Relaxed structures: F-43m BeTe(110) on P63/mmc K3P(10-10)

5 cells of BeTe(110) on 2 of K3P(10-10), with [001] along [1-210]; the film is strained by −0.1% and −0.1% in the plane and +0.2% along its normal. The learned potential PET-MAD placed the film on the substrate, for up to three pairs of terminations. DFT then relaxed up to 6 Å on each side of the interface, with the rest of the substrate held and the rest of the film rigid, and the same atoms of each slab alone.

The interface (50 Be, 60 K, 20 P and 50 Te atoms), relaxed in r2SCAN+rVV10:
180
Lattice="5.6418 0 0 0 19.934 0 0 0 60.48" pbc="T T F"
K 2.826 7.478 7.805
K 2.826 17.445 7.805
K 5.64 0.736 9.333
K 5.637 4.244 9.324
K 5.64 10.703 9.333
K 5.637 14.211 9.324
P 5.631 7.471 9.575
P 5.631 17.438 9.575
P 2.815 2.488 10.953
P 2.815 12.455 10.953
K 2.814 5.769 11.124
K 2.818 9.175 11.131
K 2.814 15.737 11.124
K 2.818 19.142 11.131
K 5.638 2.49 12.624
K 5.638 12.457 12.624
K 0 7.466 12.789
K 0 17.433 12.789
K 2.821 0.808 14.359
K 2.821 4.175 14.359
P 2.821 7.475 14.359
K 2.821 10.775 14.359
K 2.821 14.142 14.359
P 2.821 17.442 14.359
P 0 2.492 15.987
K 0 5.792 15.987
K 0 9.159 15.987
P 0 12.459 15.987
K 0 15.759 15.987
K 0 19.126 15.987
K 2.821 2.492 17.616
K 2.821 7.475 17.616
K 2.821 12.459 17.616
K 2.821 17.442 17.616
K 0 0.808 19.244
K 0 4.175 19.244
P 0 7.475 19.244
K 0 10.775 19.244
K 0 14.142 19.244
P 0 17.442 19.244
P 2.821 2.492 20.873
K 2.821 5.792 20.873
K 2.821 9.159 20.873
P 2.821 12.459 20.873
K 2.821 15.759 20.873
K 2.821 19.126 20.873
K 0 2.492 22.502
K 0 7.475 22.502
K 0 12.459 22.502
K 0 17.442 22.502
K 2.821 0.808 24.13
K 2.821 4.175 24.13
P 2.821 7.475 24.13
K 2.821 10.775 24.13
K 2.821 14.142 24.13
P 2.821 17.442 24.13
P 0 2.492 25.759
K 0 5.792 25.759
K 0 9.159 25.759
P 0 12.459 25.759
K 0 15.759 25.759
K 0 19.126 25.759
K 2.826 2.417 27.33
K 2.826 12.547 27.328
K 2.823 7.486 27.451
K 2.822 17.449 27.601
K 0.016 10.797 28.936
K 0.014 4.202 28.955
K 0.002 0.801 29.12
P 0.004 7.521 29.057
K 5.639 14.191 29.132
P 0.002 17.463 29.209
P 2.895 2.574 30.47
P 2.897 12.43 30.467
K 2.834 5.788 30.776
K 2.84 9.217 30.766
K 2.794 15.66 31.076
K 2.807 19.275 31.067
K 0.101 2.776 32.347
K 0.111 12.167 32.324
Te 2.654 1.511 34.45
Te 2.622 5.514 34.433
Te 2.622 9.517 34.432
Te 2.65 13.519 34.443
Te 2.643 17.483 34.449
Be 3.71 7.515 35.09
Be 3.723 15.496 35.144
Be 3.726 19.467 35.147
Be 3.671 3.524 35.161
Be 3.671 11.509 35.159
Be 1.325 5.527 36.534
Be 1.325 9.506 36.534
Be 1.332 17.483 36.543
Be 1.364 1.52 36.556
Te 5.558 3.519 36.595
Te 5.537 7.516 36.596
Te 5.557 11.514 36.594
Be 1.364 13.513 36.553
Te 5.562 15.491 36.618
Te 5.564 19.475 36.619
Te 2.722 1.535 38.588
Be 4.125 3.53 38.599
Te 2.712 5.523 38.566
Be 4.121 7.517 38.601
Te 2.711 9.51 38.567
Be 4.125 11.504 38.598
Te 2.721 13.498 38.586
Be 4.127 15.491 38.607
Te 2.718 17.483 38.573
Be 4.127 19.475 38.608
Be 1.313 1.536 40.581
Te 5.544 3.53 40.581
Be 1.313 5.523 40.581
Te 5.544 7.517 40.581
Be 1.313 9.51 40.581
Te 5.544 11.503 40.581
Be 1.313 13.497 40.581
Te 5.544 15.49 40.581
Be 1.313 17.484 40.581
Te 5.544 19.477 40.581
Te 2.723 1.536 42.581
Be 4.134 3.53 42.581
Te 2.723 5.523 42.581
Be 4.134 7.517 42.581
Te 2.723 9.51 42.581
Be 4.134 11.503 42.581
Te 2.723 13.497 42.581
Be 4.134 15.49 42.581
Te 2.723 17.484 42.581
Be 4.134 19.477 42.581
Be 1.313 1.536 44.581
Te 5.544 3.53 44.581
Be 1.313 5.523 44.581
Te 5.544 7.517 44.581
Be 1.313 9.51 44.581
Te 5.544 11.503 44.581
Be 1.313 13.497 44.581
Te 5.544 15.49 44.581
Be 1.313 17.484 44.581
Te 5.544 19.477 44.581
Te 2.723 1.536 46.58
Be 4.134 3.53 46.58
Te 2.723 5.523 46.58
Be 4.134 7.517 46.58
Te 2.723 9.51 46.58
Be 4.134 11.503 46.58
Te 2.723 13.497 46.58
Be 4.134 15.49 46.58
Te 2.723 17.484 46.58
Be 4.134 19.477 46.58
Be 1.3 1.537 48.551
Te 5.532 3.531 48.578
Be 1.3 5.524 48.551
Te 5.532 7.518 48.578
Be 1.3 9.511 48.551
Te 5.532 11.505 48.578
Be 1.3 13.498 48.551
Te 5.532 15.492 48.578
Be 1.3 17.485 48.551
Te 5.532 19.478 48.578
Te 2.724 1.539 50.542
Te 2.724 5.526 50.542
Te 2.724 9.513 50.542
Te 2.724 13.499 50.542
Te 2.724 17.486 50.542
Be 4.143 3.533 50.624
Be 4.143 7.519 50.624
Be 4.143 11.506 50.624
Be 4.143 15.493 50.624
Be 4.143 19.48 50.624
Be 0.901 1.536 52.068
Be 0.901 5.523 52.068
Be 0.901 9.51 52.068
Be 0.901 13.497 52.068
Be 0.901 17.483 52.068
Te 5.431 3.529 52.705
Te 5.431 7.516 52.705
Te 5.431 11.503 52.705
Te 5.431 15.49 52.705
Te 5.431 19.477 52.705

The strained slab of F-43m BeTe(110) alone (50 Be and 50 Te atoms), relaxed in r2SCAN+rVV10:
100
Lattice="5.6418 0 0 0 19.934 0 0 0 32" pbc="T T F"
Te 2.595 1.535 6.877
Te 2.594 5.521 6.876
Te 2.595 9.507 6.877
Te 2.595 13.495 6.876
Te 2.595 17.482 6.877
Be 3.707 3.529 7.511
Be 3.707 7.514 7.511
Be 3.708 11.501 7.511
Be 3.707 15.488 7.512
Be 3.707 19.475 7.511
Be 1.306 1.538 8.956
Te 5.53 3.531 9.036
Be 1.307 5.525 8.956
Te 5.53 7.517 9.036
Be 1.307 9.51 8.956
Te 5.531 11.504 9.035
Be 1.305 13.5 8.955
Te 5.53 15.493 9.037
Be 1.307 17.485 8.957
Te 5.53 19.478 9.036
Te 2.699 1.538 11.001
Be 4.111 3.531 11.03
Te 2.698 5.524 11.002
Be 4.109 7.517 11.027
Te 2.698 9.51 11.002
Be 4.109 11.503 11.027
Te 2.696 13.498 11.001
Be 4.108 15.491 11.029
Te 2.698 17.484 11.002
Be 4.108 19.476 11.029
Be 1.297 1.535 13
Te 5.529 3.528 13
Be 1.297 5.522 13
Te 5.529 7.515 13
Be 1.297 9.509 13
Te 5.529 11.502 13
Be 1.297 13.495 13
Te 5.529 15.489 13
Be 1.297 17.482 13
Te 5.529 19.476 13
Te 2.708 1.535 15
Be 4.118 3.528 15
Te 2.708 5.522 15
Be 4.118 7.515 15
Te 2.708 9.509 15
Be 4.118 11.502 15
Te 2.708 13.495 15
Be 4.118 15.489 15
Te 2.708 17.482 15
Be 4.118 19.476 15
Be 1.297 1.535 16.999
Te 5.529 3.528 16.999
Be 1.297 5.522 16.999
Te 5.529 7.515 16.999
Be 1.297 9.509 16.999
Te 5.529 11.502 16.999
Be 1.297 13.495 16.999
Te 5.529 15.489 16.999
Be 1.297 17.482 16.999
Te 5.529 19.476 16.999
Te 2.708 1.535 18.999
Be 4.118 3.528 18.999
Te 2.708 5.522 18.999
Be 4.118 7.515 18.999
Te 2.708 9.509 18.999
Be 4.118 11.502 18.999
Te 2.708 13.495 18.999
Be 4.118 15.489 18.999
Te 2.708 17.482 18.999
Be 4.118 19.476 18.999
Be 1.285 1.536 20.97
Te 5.517 3.53 20.996
Be 1.285 5.523 20.97
Te 5.517 7.517 20.996
Be 1.285 9.51 20.97
Te 5.517 11.503 20.996
Be 1.285 13.496 20.97
Te 5.517 15.49 20.996
Be 1.285 17.483 20.97
Te 5.517 19.477 20.996
Te 2.708 1.538 22.961
Be 4.128 3.531 23.043
Te 2.708 5.524 22.961
Be 4.128 7.518 23.043
Te 2.708 9.511 22.961
Be 4.128 11.505 23.043
Te 2.708 13.498 22.961
Be 4.128 15.492 23.043
Te 2.708 17.485 22.961
Be 4.128 19.478 23.043
Be 0.886 1.535 24.487
Be 0.886 5.522 24.487
Be 0.886 9.508 24.487
Be 0.886 13.495 24.487
Be 0.886 17.482 24.487
Te 5.415 3.528 25.124
Te 5.415 7.515 25.124
Te 5.415 11.502 25.124
Te 5.415 15.488 25.124
Te 5.415 19.475 25.124
